Relaxed structures: Fm-3m SrF2(111) on P21/m HfS3(001)

5 cells of SrF2(111) on 4 of HfS3(001), with [1-21] along [010]; the film is strained by +1.6% and −0.1% in the plane and −0.5% along its normal. The learned potential PET-MAD placed the film on the substrate, for up to three pairs of terminations. DFT then relaxed up to 6 Å on each side of the interface, with the rest of the substrate held and the rest of the film rigid, and the same atoms of each slab alone.

The interface (60 F, 24 Hf, 72 S and 30 Sr atoms), relaxed in r2SCAN+rVV10:
186
Lattice="-7.1818 0 0 -3.5909 -10.1914 0 0 0 57.6" pbc="T T F"
S -9.88 -8.275 6.618
S -6.289 -8.275 6.618
S -6.282 -5.255 6.608
S -2.692 -5.255 6.608
S -6.289 -3.179 6.618
S -2.698 -3.179 6.618
S -6.282 -0.159 6.608
S -2.692 -0.159 6.608
Hf -8.081 -9.314 8.167
Hf -4.49 -9.314 8.167
Hf -8.081 -4.219 8.167
Hf -4.49 -4.219 8.167
S -8.081 -6.766 9.068
S -4.49 -6.766 9.068
S -4.49 -1.671 9.068
S -0.899 -1.671 9.068
S -9.876 -9.317 10.015
S -6.285 -9.317 10.015
S -6.285 -4.221 10.015
S -2.694 -4.221 10.015
Hf -6.284 -6.768 10.912
Hf -2.693 -6.768 10.912
Hf -6.284 -1.672 10.912
Hf -2.693 -1.672 10.912
S -8.079 -7.812 12.458
S -4.489 -7.812 12.458
S -8.079 -5.739 12.473
S -4.489 -5.739 12.473
S -8.079 -2.716 12.458
S -4.489 -2.716 12.458
S -4.489 -0.643 12.473
S -0.898 -0.643 12.473
S -9.875 -9.167 15.515
S -6.284 -9.167 15.515
S -6.284 -7.094 15.531
S -2.693 -7.094 15.531
S -6.284 -4.071 15.515
S -2.693 -4.071 15.515
S -6.284 -1.998 15.531
S -2.693 -1.998 15.531
Hf -8.079 -8.138 17.076
Hf -4.489 -8.138 17.076
Hf -8.079 -3.042 17.076
Hf -4.489 -3.042 17.076
S -8.079 -5.589 17.978
S -4.489 -5.589 17.978
S -4.489 -0.493 17.978
S -0.898 -0.493 17.978
S -9.875 -8.138 18.93
S -6.284 -8.138 18.93
S -6.284 -3.043 18.93
S -2.693 -3.043 18.93
Hf -6.284 -5.589 19.831
Hf -2.693 -5.589 19.831
Hf -6.284 -0.494 19.831
Hf -2.693 -0.494 19.831
S -8.079 -9.656 21.392
S -4.489 -9.656 21.392
S -8.08 -6.633 21.376
S -4.489 -6.633 21.376
S -8.079 -4.561 21.392
S -4.489 -4.561 21.392
S -4.489 -1.538 21.376
S -0.898 -1.538 21.376
S -9.875 -7.988 24.434
S -6.284 -7.988 24.434
S -6.284 -5.915 24.449
S -2.693 -5.915 24.449
S -6.284 -2.892 24.434
S -2.693 -2.892 24.434
S -6.284 -0.819 24.449
S -2.693 -0.819 24.449
Hf -8.079 -6.959 25.995
Hf -4.489 -6.959 25.995
Hf -4.489 -1.863 25.995
Hf -0.898 -1.863 25.995
S -8.077 -9.504 26.898
S -4.486 -9.508 26.898
S -8.078 -4.41 26.899
S -4.483 -4.41 26.9
S -6.283 -6.957 27.85
S -2.692 -6.961 27.849
S -6.283 -1.866 27.85
S -2.692 -1.862 27.849
Hf -9.871 -9.518 28.754
Hf -6.28 -9.495 28.754
Hf -6.28 -4.411 28.755
Hf -2.687 -4.411 28.757
S -8.098 -8.473 30.313
S -4.463 -8.461 30.293
S -8.069 -5.452 30.303
S -4.489 -5.45 30.308
S -8.069 -3.37 30.303
S -4.49 -3.373 30.309
S -4.462 -0.361 30.292
S -0.916 -0.349 30.312
F -6.232 -8.515 32.891
F -2.639 -6.464 32.883
F -6.229 -4.422 32.876
F -2.639 -2.38 32.884
F -6.232 -0.33 32.891
Sr -8.621 -8.491 33.68
Sr -5.026 -6.466 33.657
Sr -8.618 -4.422 33.671
Sr -5.026 -2.378 33.658
Sr -1.44 -0.353 33.68
F -3.828 -8.498 34.492
F -7.412 -6.457 34.486
F -3.826 -4.422 34.479
F -7.412 -2.387 34.487
F -3.828 -0.346 34.492
F -8.627 -8.496 36.136
F -5.036 -6.459 36.124
F -8.628 -4.422 36.128
F -5.036 -2.385 36.124
F -1.445 -0.348 36.136
Sr -3.834 -8.497 36.959
Sr -7.421 -6.46 36.958
Sr -3.834 -4.422 36.953
Sr -7.421 -2.385 36.958
Sr -3.834 -0.347 36.959
F -6.22 -8.499 37.77
F -2.629 -6.46 37.77
F -6.22 -4.422 37.77
F -2.629 -2.384 37.77
F -6.22 -0.346 37.77
F -3.843 -8.498 39.445
F -7.434 -6.459 39.445
F -3.843 -4.421 39.445
F -7.434 -2.383 39.445
F -3.843 -0.344 39.445
Sr -6.228 -8.498 40.265
Sr -2.637 -6.46 40.265
Sr -6.228 -4.421 40.265
Sr -2.637 -2.383 40.265
Sr -6.228 -0.345 40.265
F -8.614 -8.499 41.085
F -5.023 -6.46 41.085
F -8.614 -4.422 41.085
F -5.023 -2.384 41.085
F -1.432 -0.346 41.085
F -6.237 -8.498 42.76
F -2.646 -6.459 42.76
F -6.237 -4.421 42.76
F -2.646 -2.383 42.76
F -6.237 -0.344 42.76
Sr -8.622 -8.498 43.581
Sr -5.031 -6.46 43.581
Sr -8.622 -4.421 43.581
Sr -5.031 -2.383 43.581
Sr -1.44 -0.345 43.581
F -3.826 -8.499 44.401
F -7.417 -6.46 44.401
F -3.826 -4.422 44.401
F -7.417 -2.384 44.401
F -3.826 -0.346 44.401
F -8.63 -8.498 46.076
F -5.04 -6.459 46.076
F -8.63 -4.421 46.076
F -5.04 -2.383 46.076
F -1.449 -0.344 46.076
Sr -3.839 -8.498 46.898
Sr -7.429 -6.459 46.898
Sr -3.839 -4.421 46.898
Sr -7.429 -2.383 46.898
Sr -3.839 -0.344 46.898
F -6.222 -8.497 47.725
F -2.631 -6.459 47.725
F -6.222 -4.421 47.725
F -2.631 -2.382 47.725
F -6.222 -0.344 47.725
F -3.845 -8.497 49.368
F -7.436 -6.459 49.368
F -3.845 -4.421 49.368
F -7.436 -2.382 49.368
F -3.845 -0.344 49.368
Sr -6.233 -8.497 50.193
Sr -2.643 -6.459 50.193
Sr -6.233 -4.421 50.193
Sr -2.643 -2.382 50.193
Sr -6.233 -0.344 50.193
F -8.624 -8.495 50.992
F -5.034 -6.457 50.992
F -8.624 -4.418 50.992
F -5.034 -2.38 50.992
F -1.443 -0.342 50.992

The strained slab of Fm-3m SrF2(111) alone (60 F and 30 Sr atoms), relaxed in r2SCAN+rVV10:
90
Lattice="-7.1818 0 0 -3.5909 -10.1914 0 0 0 32" pbc="T T F"
F -6.204 -8.501 6.927
F -2.613 -6.463 6.929
F -6.203 -4.423 6.929
F -2.613 -2.385 6.928
F -6.203 -0.347 6.929
Sr -8.597 -8.499 7.73
Sr -5.006 -6.461 7.729
Sr -8.598 -4.423 7.73
Sr -5.006 -2.384 7.73
Sr -1.416 -0.346 7.731
F -3.802 -8.499 8.557
F -7.394 -6.46 8.556
F -3.803 -4.424 8.557
F -7.393 -2.386 8.556
F -3.802 -0.346 8.557
F -8.61 -8.498 10.198
F -5.019 -6.46 10.198
F -8.61 -4.421 10.198
F -5.02 -2.383 10.197
F -1.428 -0.345 10.198
Sr -3.816 -8.497 11.027
Sr -7.407 -6.459 11.027
Sr -3.817 -4.421 11.028
Sr -7.407 -2.383 11.027
Sr -3.816 -0.344 11.027
F -6.203 -8.497 11.85
F -2.612 -6.459 11.85
F -6.203 -4.421 11.85
F -2.612 -2.383 11.85
F -6.203 -0.344 11.85
F -3.826 -8.496 13.525
F -7.417 -6.458 13.525
F -3.826 -4.42 13.525
F -7.417 -2.381 13.525
F -3.826 -0.343 13.525
Sr -6.212 -8.497 14.345
Sr -2.621 -6.458 14.345
Sr -6.212 -4.42 14.345
Sr -2.621 -2.382 14.345
Sr -6.212 -0.344 14.345
F -8.597 -8.497 15.165
F -5.006 -6.459 15.165
F -8.597 -4.421 15.165
F -5.006 -2.383 15.165
F -1.416 -0.344 15.165
F -6.22 -8.496 16.841
F -2.629 -6.458 16.841
F -6.22 -4.42 16.841
F -2.629 -2.381 16.841
F -6.22 -0.343 16.841
Sr -8.605 -8.497 17.661
Sr -5.014 -6.458 17.661
Sr -8.605 -4.42 17.661
Sr -5.015 -2.382 17.661
Sr -1.424 -0.344 17.661
F -3.809 -8.497 18.481
F -7.4 -6.459 18.481
F -3.809 -4.421 18.481
F -7.4 -2.383 18.481
F -3.809 -0.344 18.481
F -8.614 -8.496 20.156
F -5.023 -6.458 20.156
F -8.614 -4.42 20.156
F -5.023 -2.381 20.156
F -1.432 -0.343 20.156
Sr -3.822 -8.496 20.979
Sr -7.413 -6.458 20.979
Sr -3.822 -4.42 20.979
Sr -7.413 -2.381 20.979
Sr -3.822 -0.343 20.979
F -6.206 -8.496 21.805
F -2.615 -6.457 21.805
F -6.206 -4.419 21.805
F -2.615 -2.381 21.805
F -6.206 -0.343 21.805
F -3.829 -8.496 23.448
F -7.42 -6.458 23.448
F -3.829 -4.419 23.448
F -7.42 -2.381 23.448
F -3.829 -0.343 23.448
Sr -6.217 -8.496 24.273
Sr -2.626 -6.457 24.273
Sr -6.217 -4.419 24.273
Sr -2.626 -2.381 24.273
Sr -6.217 -0.343 24.273
F -8.608 -8.494 25.073
F -5.017 -6.455 25.073
F -8.608 -4.417 25.073
F -5.017 -2.379 25.073
F -1.426 -0.34 25.073
